Relaxed structures from a DFT study of an O vacancy near the interface of SiO2 on Si(001) (model 2)

They can include metastable forms and reference structures, such as a clean host or a free molecule. Learned potentials proposed many of the starting structures, and made any amorphous part.

A periodic cell (H6O83Si167, charge +2), relaxed in HSE06:
256
Lattice="12.1738 0 0 0 12.1738 0 0.0833 -0.0539 29.9199" pbc="T T T"
H 12.087 8.164 0.069
Si 9.047 6.957 0.26
Si 7.01 10.75 0.578
Si 4.103 5.263 0.692
O 7.829 7.932 0.711
Si 0.924 0.407 0.834
O 8.596 5.571 0.955
Si 10.051 3.019 1.138
O 3.891 6.814 1.086
Si 11.146 7.756 1.126
H 3.494 1.232 1.194
Si 0.011 4.104 1.246
O 2.036 11.431 1.164
Si 4.881 1.76 1.266
Si 10.9 11.645 1.284
O 2.984 9.108 1.903
Si 7.303 8.849 1.982
Si 6.138 0.062 2.242
Si 1.127 2.339 2.307
Si 8.729 4.601 2.268
Si 4.732 3.77 2.391
Si 3.542 7.663 2.434
Si 9.918 1.151 2.51
Si 12.049 6.074 2.489
Si 10.989 9.659 2.49
Si 2.508 10.569 2.47
Si 5.581 8.012 3.535
Si 6.732 4.277 3.557
Si 9.027 9.198 3.643
Si 4.347 11.499 3.634
Si 7.924 0.667 3.657
Si 2.95 3.009 3.691
Si 1.797 6.682 3.715
Si 10.27 5.468 3.844
Si 0.635 10.226 3.843
Si 11.648 1.817 3.889
Si 6.127 6.131 4.911
Si 3.676 1.169 4.984
Si 7.303 2.483 5.006
Si 4.937 9.723 5.037
Si 8.489 11.002 5.035
Si 2.388 4.842 5.058
Si 9.636 7.36 5.059
Si 0.05 12.111 5.138
Si 10.97 3.661 5.168
Si 1.223 8.432 5.177
Si 4.289 5.478 6.314
Si 1.896 0.565 6.423
Si 5.484 1.831 6.36
Si 9.109 3.04 6.432
Si 7.855 6.708 6.412
Si 11.502 7.89 6.436
Si 3.103 9.093 6.412
Si 6.705 10.365 6.418
Si 10.338 11.545 6.408
Si 0.617 4.273 6.489
Si 6.097 0.016 7.746
Si 4.88 3.661 7.721
Si 3.68 7.268 7.748
Si 9.742 1.2 7.758
Si 1.253 2.401 7.769
Si 8.499 4.88 7.768
Si 12.144 6.09 7.814
Si 7.28 8.533 7.772
Si 10.941 9.73 7.777
Si 2.486 10.919 7.774
Si 7.929 0.59 9.105
Si 11.588 1.781 9.11
Si 3.067 3.037 9.115
Si 6.686 4.255 9.125
Si 10.323 5.463 9.147
Si 1.833 6.709 9.117
Si 5.466 7.913 9.13
Si 9.115 9.12 9.116
Si 0.625 10.327 9.105
Si 4.293 11.568 9.119
Si 3.668 1.2 10.483
Si 7.301 2.396 10.454
Si 10.954 3.604 10.452
Si 2.442 4.873 10.455
Si 6.096 6.101 10.48
Si 9.735 7.318 10.477
Si 1.223 8.527 10.496
Si 4.871 9.749 10.482
Si 8.541 10.949 10.472
Si 12.199 12.13 10.487
Si 5.493 1.795 11.838
Si 9.135 2.961 11.799
Si 0.602 4.254 11.784
Si 4.265 5.487 11.819
Si 7.928 6.719 11.834
Si 11.547 7.935 11.849
Si 3.039 9.175 11.849
Si 6.71 10.366 11.808
Si 1.851 0.56 11.852
Si 10.381 11.494 11.851
Si 1.247 2.434 13.114
Si 8.529 4.821 13.081
Si 12.118 6.07 13.131
Si 3.661 7.337 13.149
Si 9.743 1.129 13.178
Si 4.918 3.654 13.151
Si 7.375 8.598 13.174
Si 6.048 12.126 13.214
Si 10.993 9.72 13.316
Si 2.409 10.929 13.313
Si 11.614 1.784 14.443
Si 1.764 6.755 14.412
Si 5.542 7.956 14.447
Si 7.898 0.503 14.533
Si 3.087 3.028 14.45
Si 6.768 4.245 14.492
Si 10.29 5.404 14.483
Si 9.147 9.135 14.679
Si 4.256 11.512 14.659
Si 0.603 10.339 14.776
Si 2.529 4.956 15.648
Si 6.379 6.199 15.739
Si 7.456 2.41 15.797
Si 10.998 3.571 15.795
Si 3.673 1.265 15.892
Si 9.401 7.095 15.87
Si 12.18 0.143 16.013
Si 4.831 9.592 15.993
Si 1.095 8.355 16.051
Si 8.512 10.975 16.086
O 7.861 6.655 16.421
Si 4.235 6.062 16.889
Si 0.641 4.457 16.965
Si 5.577 2.005 17.066
Si 10.117 0.216 17.222
Si 9.375 2.554 17.181
Si 11.428 7.23 17.245
Si 3.242 8.214 17.158
Si 1.842 0.925 17.328
Si 6.651 10.118 17.426
O 12.15 5.82 17.622
O 5.331 3.446 17.772
O 5.951 1.031 18.314
H 2.208 11.995 18.251
Si 1.579 3.013 18.512
Si 4.345 4.452 18.535
O 9.148 3.303 18.656
O 11.104 7.76 18.786
O 3.228 8.438 18.839
O 3.016 3.655 19.012
Si 6.007 11.749 18.957
O 9.852 10.006 19.182
O 8.443 7.8 19.334
Si 7.066 8.699 19.317
Si 10.458 11.517 19.353
Si 9.908 8.464 19.556
O 4.551 11.412 19.596
O 5.691 7.683 19.82
O 12.032 11.499 19.806
O 0.703 2.895 19.874
O 5.202 4.903 19.87
Si 4.005 8.235 20.2
O 7.067 11.755 20.181
Si 9.02 3.134 20.257
O 7.995 1.951 20.612
H 7.106 9.483 20.56
O 9.653 12.11 20.63
Si 5.365 6.199 20.754
O 2.306 11.764 20.83
O 10.463 2.756 20.873
Si 8.154 0.406 21.032
O 8.432 4.439 21.043
Si 3.78 11.133 20.973
O 3.908 6.868 21.084
O 3.797 9.495 21.139
Si 0.724 11.863 21.13
Si 12.027 2.613 21.192
O 10.262 8.4 21.177
O 0.276 1.133 21.71
O 6.459 5.949 21.877
O 11.682 6.282 21.864
Si 11.278 7.758 22.163
O 0.468 10.697 22.212
O 4.566 11.68 22.246
O 0.158 3.719 22.338
Si 7.465 4.714 22.324
H 7.948 0.193 22.465
O 6.635 3.398 22.751
Si 12.057 5.128 23.023
O 11.824 8.584 23.368
O 8.305 5.227 23.605
Si 12.073 10.234 23.628
O 4.969 1.562 23.715
O 1.165 5.749 23.724
Si 4.582 0.003 23.785
O 10.638 10.904 23.839
O 10.831 5.254 24.04
Si 6.098 2.638 24.094
O 3.108 11.898 24.391
Si 9.434 4.782 24.695
O 5.671 11.402 24.665
O 9.528 3.179 24.818
O 0.959 10.434 24.807
O 8.161 10.67 24.812
O 7.303 1.876 24.863
O 5.437 3.76 25.02
O 3.235 5.281 25.044
O 5.619 6.361 24.962
O 6.31 8.887 24.969
Si 9.658 11.145 25.119
Si 1.656 5.421 25.233
O 9.607 0.568 25.36
Si 6.686 10.398 25.398
Si 8.776 1.942 25.542
Si 4.744 5.114 25.512
Si 2.362 10.967 25.479
O 0.979 3.994 25.629
Si 6.035 7.609 25.905
O 3.279 9.708 25.885
O 9.212 5.512 26.108
O 1.226 6.653 26.184
O 10.291 10.156 26.219
O 2.907 2.47 26.543
O 7.366 7.261 26.743
O 0.435 1.581 26.84
Si 1.378 2.92 26.795
O 2.079 11.761 26.839
O 4.824 7.91 26.924
O 6.637 10.537 27.016
O 8.681 2.268 27.105
O 4.751 5.144 27.118
H 3.609 2.603 27.186
Si 8.265 6.052 27.323
Si 3.705 9.001 27.297
O 11.992 8.519 27.506
Si 1.058 7.441 27.603
Si 11.093 9.881 27.597
Si 0.865 0.242 27.681
O 7.301 4.827 27.77
O 11.959 11.228 27.83
O 2.398 8.299 27.923
O 5.441 2.909 28.103
O 1.17 3.706 28.165
Si 5.773 4.5 28.177
O 5.481 0.292 28.301
O 4.389 10.055 28.322
Si 5.805 10.868 28.405
O 9.255 0.173 28.536
Si 8.832 1.733 28.613
O 9.13 6.617 28.562
O 0.894 6.277 28.723
O 9.968 9.809 28.77
Si 5.831 1.668 29.09
O 1.26 0.718 29.171
Si 1.299 4.802 29.328
O 7.419 1.805 29.379
O 9.841 2.666 29.449
O 5.476 5.125 29.62
Si 9.367 11.108 29.62
O 2.863 4.764 29.788

A periodic cell (H6O83Si167, charge +1, net moment 1 μB), relaxed in HSE06:
256
Lattice="12.1738 0 0 0 12.1738 0 0.0833 -0.0539 29.9199" pbc="T T T"
H 12.096 8.16 0.078
Si 9.046 6.953 0.253
Si 7.01 10.745 0.573
Si 4.101 5.258 0.692
O 7.828 7.926 0.715
Si 0.922 0.4 0.835
O 8.599 5.57 0.959
Si 10.047 3.014 1.134
O 3.89 6.808 1.092
Si 11.145 7.753 1.124
H 3.494 1.228 1.207
Si 0.007 4.101 1.244
O 2.035 11.427 1.174
Si 4.882 1.755 1.268
Si 10.9 11.641 1.292
O 2.984 9.103 1.912
Si 7.302 8.848 1.98
Si 6.14 0.055 2.241
Si 1.123 2.336 2.306
Si 8.728 4.596 2.268
Si 4.731 3.766 2.392
Si 3.541 7.657 2.438
Si 9.917 1.149 2.513
Si 12.044 6.069 2.49
Si 10.988 9.654 2.493
Si 2.508 10.565 2.477
Si 5.582 8.009 3.537
Si 6.73 4.275 3.557
Si 9.026 9.195 3.644
Si 4.349 11.497 3.635
Si 7.923 0.663 3.657
Si 2.947 3.006 3.69
Si 1.792 6.678 3.717
Si 10.268 5.464 3.846
Si 0.633 10.222 3.847
Si 11.647 1.816 3.891
Si 6.125 6.129 4.913
Si 3.674 1.167 4.984
Si 7.303 2.481 5.006
Si 4.936 9.719 5.038
Si 8.489 10.999 5.035
Si 2.387 4.839 5.059
Si 9.634 7.357 5.06
Si 0.048 12.109 5.139
Si 10.97 3.659 5.171
Si 1.222 8.428 5.18
Si 4.287 5.477 6.315
Si 1.895 0.564 6.424
Si 5.482 1.831 6.359
Si 9.108 3.039 6.433
Si 7.853 6.707 6.414
Si 11.5 7.888 6.438
Si 3.102 9.091 6.413
Si 6.704 10.363 6.418
Si 10.336 11.543 6.409
Si 0.616 4.272 6.492
Si 6.095 0.015 7.744
Si 4.88 3.66 7.721
Si 3.679 7.267 7.75
Si 9.741 1.199 7.759
Si 1.253 2.4 7.77
Si 8.498 4.878 7.769
Si 12.143 6.09 7.817
Si 7.278 8.532 7.774
Si 10.94 9.73 7.778
Si 2.484 10.918 7.774
Si 7.927 0.589 9.103
Si 11.587 1.781 9.11
Si 3.067 3.038 9.116
Si 6.685 4.254 9.126
Si 10.322 5.463 9.149
Si 1.832 6.71 9.12
Si 5.465 7.914 9.131
Si 9.113 9.12 9.118
Si 0.623 10.328 9.106
Si 4.291 11.57 9.118
Si 3.667 1.2 10.484
Si 7.299 2.394 10.452
Si 10.953 3.603 10.452
Si 2.442 4.873 10.456
Si 6.096 6.102 10.48
Si 9.734 7.319 10.479
Si 1.222 8.53 10.498
Si 4.869 9.752 10.482
Si 8.539 10.95 10.473
Si 12.198 12.131 10.488
Si 5.493 1.795 11.839
Si 9.133 2.957 11.796
Si 0.601 4.255 11.784
Si 4.266 5.489 11.819
Si 7.925 6.722 11.834
Si 3.038 9.181 11.85
Si 6.706 10.37 11.808
Si 1.851 0.563 11.854
Si 11.545 7.939 11.851
Si 10.38 11.496 11.852
Si 1.243 2.436 13.117
Si 4.917 3.655 13.149
Si 8.525 4.818 13.073
Si 12.117 6.072 13.129
Si 3.662 7.343 13.146
Si 9.74 1.13 13.18
Si 7.373 8.604 13.172
Si 6.048 12.129 13.22
Si 10.993 9.725 13.319
Si 2.41 10.936 13.317
Si 11.61 1.785 14.446
Si 3.086 3.032 14.449
Si 1.765 6.764 14.404
Si 5.541 7.966 14.447
Si 7.9 0.499 14.539
Si 6.767 4.245 14.49
Si 10.284 5.401 14.472
Si 9.143 9.145 14.677
Si 4.256 11.517 14.667
Si 0.604 10.348 14.778
Si 2.53 4.966 15.637
Si 6.378 6.203 15.73
Si 7.459 2.41 15.796
Si 10.995 3.575 15.794
Si 9.401 7.098 15.849
Si 3.668 1.274 15.898
Si 12.172 0.15 16.023
Si 1.097 8.362 16.043
Si 4.842 9.599 16.003
Si 8.515 10.979 16.102
O 7.862 6.657 16.401
Si 4.235 6.069 16.881
Si 0.641 4.473 16.953
Si 5.578 2.012 17.067
Si 9.374 2.556 17.188
Si 11.414 7.25 17.22
Si 3.245 8.221 17.158
Si 10.12 0.216 17.252
Si 1.833 0.943 17.334
Si 6.661 10.116 17.445
O 12.145 5.839 17.585
O 5.342 3.459 17.763
O 5.945 1.035 18.309
H 2.199 12.01 18.252
Si 1.573 3.043 18.514
Si 4.355 4.464 18.531
O 9.13 3.321 18.645
O 11.071 7.806 18.715
O 3.24 8.438 18.831
O 3.025 3.663 18.993
Si 6.005 11.755 18.962
O 9.815 10.015 19.175
Si 7.085 8.701 19.349
O 8.448 7.81 19.357
Si 10.45 11.499 19.39
Si 9.93 8.472 19.614
O 4.549 11.415 19.59
O 5.692 7.693 19.833
O 12.018 11.487 19.845
O 0.687 2.967 19.861
O 5.207 4.922 19.86
Si 3.993 8.239 20.209
O 7.058 11.77 20.188
Si 9.013 3.149 20.253
O 7.989 1.96 20.591
H 7.095 9.506 20.578
O 9.641 12.119 20.65
O 10.457 2.768 20.847
Si 5.367 6.21 20.761
O 2.304 11.792 20.79
Si 8.145 0.423 21.039
O 8.408 4.441 21.04
Si 3.763 11.145 20.965
O 3.905 6.87 21.086
O 3.791 9.507 21.135
Si 12.024 2.668 21.193
O 10.348 8.383 21.163
Si 0.728 11.894 21.152
O 0.294 1.186 21.673
O 11.693 6.282 21.823
Si 11.775 7.903 21.813
O 6.444 5.943 21.894
O 4.544 11.692 22.244
O 0.138 3.747 22.347
Si 7.461 4.712 22.334
O 0.533 10.808 22.301
H 7.924 0.227 22.472
O 6.619 3.392 22.748
Si 12.029 5.203 22.976
O 11.897 8.578 23.3
O 8.292 5.194 23.625
Si 12.091 10.162 23.63
O 4.958 1.557 23.729
O 1.165 5.739 23.722
Si 4.568 -0.004 23.788
O 10.661 10.87 23.863
Si 6.095 2.632 24.094
O 10.847 5.227 24.061
O 3.102 11.886 24.407
Si 9.454 4.773 24.689
O 5.668 11.39 24.652
O 9.528 3.165 24.831
O 8.159 10.66 24.81
O 7.3 1.864 24.859
O 0.947 10.405 24.855
O 5.441 3.751 25.033
O 5.601 6.356 24.966
O 6.301 8.879 24.978
O 3.223 5.251 25.06
Si 9.666 11.12 25.109
Si 1.636 5.404 25.218
O 9.599 0.547 25.36
Si 6.686 10.391 25.388
Si 8.776 1.925 25.534
Si 4.734 5.102 25.513
Si 2.347 10.945 25.485
O 0.976 3.977 25.648
Si 6.03 7.598 25.908
O 3.295 9.703 25.895
O 9.214 5.488 26.116
O 1.228 6.629 26.195
O 10.258 10.152 26.255
O 2.901 2.435 26.574
O 7.361 7.243 26.746
Si 1.374 2.905 26.802
O 0.432 1.564 26.851
O 4.829 7.899 26.942
O 2.087 11.741 26.858
O 6.627 10.539 27.011
O 8.664 2.243 27.104
O 4.753 5.135 27.123
H 3.61 2.622 27.195
Si 8.27 6.038 27.315
Si 3.705 8.99 27.3
O 11.988 8.504 27.522
Si 1.057 7.429 27.597
Si 11.091 9.868 27.602
Si 0.868 0.223 27.682
O 7.307 4.818 27.789
O 2.396 8.288 27.926
O 11.961 11.213 27.851
O 5.443 2.905 28.115
O 1.163 3.686 28.182
Si 5.777 4.496 28.179
O 5.468 0.284 28.312
O 4.388 10.039 28.339
Si 5.798 10.859 28.397
O 9.261 0.162 28.549
Si 8.828 1.719 28.609
O 9.128 6.612 28.562
O 0.894 6.272 28.733
O 9.98 9.793 28.797
Si 5.83 1.66 29.092
O 1.258 0.707 29.178
Si 1.296 4.795 29.325
O 7.418 1.783 29.388
O 9.831 2.658 29.45
O 5.474 5.119 29.625
Si 9.373 11.096 29.626
O 2.858 4.755 29.799

A periodic cell (H6O83Si167), relaxed in HSE06:
256
Lattice="12.1738 0 0 0 12.1738 0 0.0833 -0.0539 29.9199" pbc="T T T"
H 12.116 8.166 0.082
Si 9.06 6.927 0.204
Si 7.051 10.735 0.548
Si 4.136 5.236 0.667
O 7.847 7.907 0.673
Si 0.944 0.4 0.855
O 8.612 5.554 0.93
H 3.56 1.217 1.117
Si 10.069 2.995 1.093
O 3.904 6.781 1.081
Si 11.15 7.738 1.106
Si 4.947 1.743 1.22
Si 0.027 4.088 1.248
O 2.053 11.417 1.176
Si 10.921 11.63 1.286
Si 7.323 8.827 1.944
O 2.989 9.083 1.902
Si 6.162 0.033 2.224
Si 8.743 4.577 2.237
Si 1.136 2.327 2.322
Si 4.755 3.74 2.369
Si 3.55 7.636 2.425
Si 9.926 1.142 2.493
Si 12.046 6.06 2.485
Si 10.991 9.637 2.483
Si 2.519 10.545 2.474
Si 6.746 4.261 3.542
Si 5.593 7.997 3.518
Si 7.935 0.651 3.647
Si 9.028 9.175 3.632
Si 4.361 11.484 3.624
Si 2.969 2.996 3.683
Si 1.796 6.667 3.711
Si 10.268 5.447 3.835
Si 0.636 10.206 3.841
Si 11.645 1.805 3.89
Si 6.129 6.116 4.9
Si 3.679 1.153 4.979
Si 7.307 2.467 4.998
Si 4.938 9.704 5.028
Si 8.488 10.982 5.026
Si 2.39 4.827 5.054
Si 9.63 7.339 5.056
Si 0.042 12.093 5.136
Si 10.966 3.646 5.17
Si 1.218 8.415 5.18
Si 4.287 5.472 6.311
Si 1.89 0.555 6.419
Si 5.483 1.821 6.355
Si 9.106 3.023 6.436
Si 7.848 6.693 6.413
Si 11.493 7.875 6.44
Si 3.098 9.086 6.41
Si 6.7 10.352 6.413
Si 10.329 11.526 6.411
Si 0.614 4.263 6.492
Si 6.085 0.003 7.741
Si 4.873 3.651 7.718
Si 3.671 7.262 7.749
Si 9.729 1.179 7.767
Si 1.242 2.389 7.774
Si 8.488 4.862 7.771
Si 12.131 6.079 7.825
Si 7.268 8.521 7.774
Si 10.926 9.715 7.788
Si 2.472 10.913 7.777
Si 7.907 0.572 9.113
Si 11.574 1.767 9.119
Si 3.059 3.031 9.118
Si 6.675 4.239 9.13
Si 1.822 6.709 9.123
Si 5.451 7.912 9.135
Si 9.093 9.11 9.131
Si 0.608 10.326 9.116
Si 4.279 11.568 9.12
Si 10.302 5.453 9.16
Si 3.654 1.196 10.494
Si 7.268 2.374 10.466
Si 10.923 3.586 10.46
Si 2.429 4.868 10.456
Si 6.083 6.092 10.474
Si 9.701 7.308 10.498
Si 1.21 8.53 10.507
Si 4.853 9.754 10.489
Si 8.507 10.937 10.494
Si 12.18 12.125 10.514
Si 9.094 2.945 11.808
Si 0.581 4.241 11.775
Si 4.261 5.479 11.814
Si 11.524 7.935 11.849
Si 6.672 10.367 11.845
Si 1.846 0.559 11.875
Si 5.466 1.778 11.875
Si 7.881 6.725 11.862
Si 3.027 9.188 11.863
Si 10.343 11.499 11.869
Si 1.223 2.436 13.128
Si 8.463 4.803 13.082
Si 12.096 6.058 13.111
Si 3.673 7.337 13.13
Si 9.684 1.126 13.213
Si 4.883 3.651 13.17
Si 7.311 8.603 13.226
Si 10.956 9.718 13.317
Si 6.009 12.114 13.281
Si 2.418 10.941 13.353
Si 1.778 6.737 14.341
Si 11.575 1.79 14.441
Si 10.239 5.405 14.434
Si 3.053 3.041 14.481
Si 6.713 4.248 14.534
Si 5.475 7.971 14.532
Si 7.848 0.508 14.611
Si 9.104 9.165 14.691
Si 0.577 10.35 14.754
Si 4.245 11.486 14.778
Si 2.514 4.992 15.661
Si 10.942 3.594 15.763
Si 6.322 6.199 15.799
Si 9.362 7.095 15.816
Si 3.634 1.295 15.945
Si 7.366 2.426 15.875
Si 1.124 8.337 15.927
Si 12.13 0.146 16.008
Si 4.819 9.553 16.186
Si 8.467 10.973 16.168
O 7.84 6.644 16.407
Si 0.578 4.51 16.914
Si 4.186 6.039 17.006
Si 11.434 7.289 17.049
Si 10.089 0.262 17.247
Si 5.511 1.99 17.21
Si 9.331 2.599 17.186
Si 1.764 0.943 17.33
Si 3.11 8.189 17.329
O 12.077 5.873 17.564
Si 6.748 9.953 17.588
O 5.274 3.344 18.081
H 2.138 12.005 18.238
O 5.887 0.835 18.276
O 11.247 8.15 18.396
Si 1.424 3.042 18.478
O 9.121 3.389 18.635
Si 4.231 4.426 18.681
O 2.72 8.377 18.93
O 2.849 3.64 19.02
Si 5.983 11.603 19.047
O 9.898 10.185 19.289
Si 10.482 11.683 19.423
Si 7.311 8.445 19.46
O 6.202 7.245 19.617
O 8.864 7.877 19.57
Si 10.296 8.659 19.572
O 0.41 2.994 19.74
O 4.518 11.271 19.667
O 12.051 11.73 19.873
O 4.829 5.004 20.064
Si 8.876 3.272 20.236
O 7.036 11.762 20.272
O 7.871 2.043 20.506
O 9.63 0.157 20.638
Si 2.685 8.265 20.566
H 7.118 9.306 20.645
Si 5.281 6.421 20.69
O 2.33 0.072 20.789
O 8.188 4.562 20.947
O 11.255 8.653 20.864
Si 8.101 0.532 21.022
O 10.286 2.99 20.97
O 3.918 7.263 21.027
Si 3.588 11.226 20.982
Si 0.752 0.007 21.172
Si 11.875 2.829 21.17
O 3.032 9.726 21.173
Si 0.384 7.969 21.577
O 0.164 1.394 21.733
O 12.082 6.421 21.683
O 6.218 6.006 21.96
O 0.154 3.905 22.264
Si 7.284 4.817 22.285
O 0.655 11.114 22.344
O 4.486 11.606 22.262
H 7.933 0.401 22.47
O 6.559 3.426 22.711
Si 12.072 5.357 22.89
O 0.375 8.677 23.061
Si 0.13 10.207 23.545
O 8.198 5.219 23.568
O 5.045 1.517 23.696
Si 4.629 -0.034 23.774
O 10.753 5.411 23.815
O 1.14 5.79 23.796
O 10.754 10.619 23.802
Si 6.137 2.635 24.058
Si 9.441 4.829 24.538
O 3.201 11.94 24.5
O 5.764 11.359 24.6
O 9.622 3.217 24.69
O 7.396 1.911 24.794
O 8.253 10.608 24.797
O 5.587 6.335 24.943
O 1.012 10.502 24.877
O 5.461 3.709 25.047
O 6.355 8.85 24.958
Si 9.775 11.078 25.009
O 9.708 0.537 25.116
O 3.221 5.182 25.061
Si 1.642 5.379 25.25
Si 8.912 1.934 25.381
Si 6.765 10.36 25.352
Si 4.743 5.068 25.492
Si 2.415 10.987 25.529
O 0.95 3.961 25.657
Si 6.048 7.571 25.876
O 3.328 9.712 25.917
O 9.235 5.479 26.02
O 1.282 6.595 26.256
O 10.356 10.236 26.257
O 2.896 2.446 26.598
O 7.375 7.199 26.714
Si 1.365 2.9 26.815
O 0.445 1.544 26.877
O 4.862 7.89 26.924
O 2.154 11.753 26.922
O 8.879 2.191 26.976
O 6.684 10.522 26.98
O 4.776 5.138 27.105
H 3.611 2.644 27.207
Si 8.303 5.995 27.247
Si 3.75 8.982 27.304
O 12.038 8.504 27.524
Si 1.105 7.428 27.631
Si 11.152 9.879 27.603
Si 0.917 0.224 27.723
O 7.342 4.771 27.736
O 12.038 11.195 27.926
O 2.446 8.285 27.953
O 5.437 2.899 28.084
Si 5.805 4.484 28.144
O 1.141 3.698 28.184
O 5.515 0.269 28.276
O 4.453 10.02 28.341
Si 5.858 10.847 28.363
O 9.319 0.141 28.51
Si 8.921 1.708 28.504
O 9.15 6.563 28.514
O 0.933 6.285 28.784
O 10.016 9.778 28.778
Si 5.889 1.654 29.031
O 1.291 0.743 29.212
O 7.484 1.811 29.227
Si 1.322 4.79 29.337
O 9.89 2.638 29.402
O 5.511 5.108 29.597
Si 9.413 11.088 29.6
O 2.893 4.722 29.778
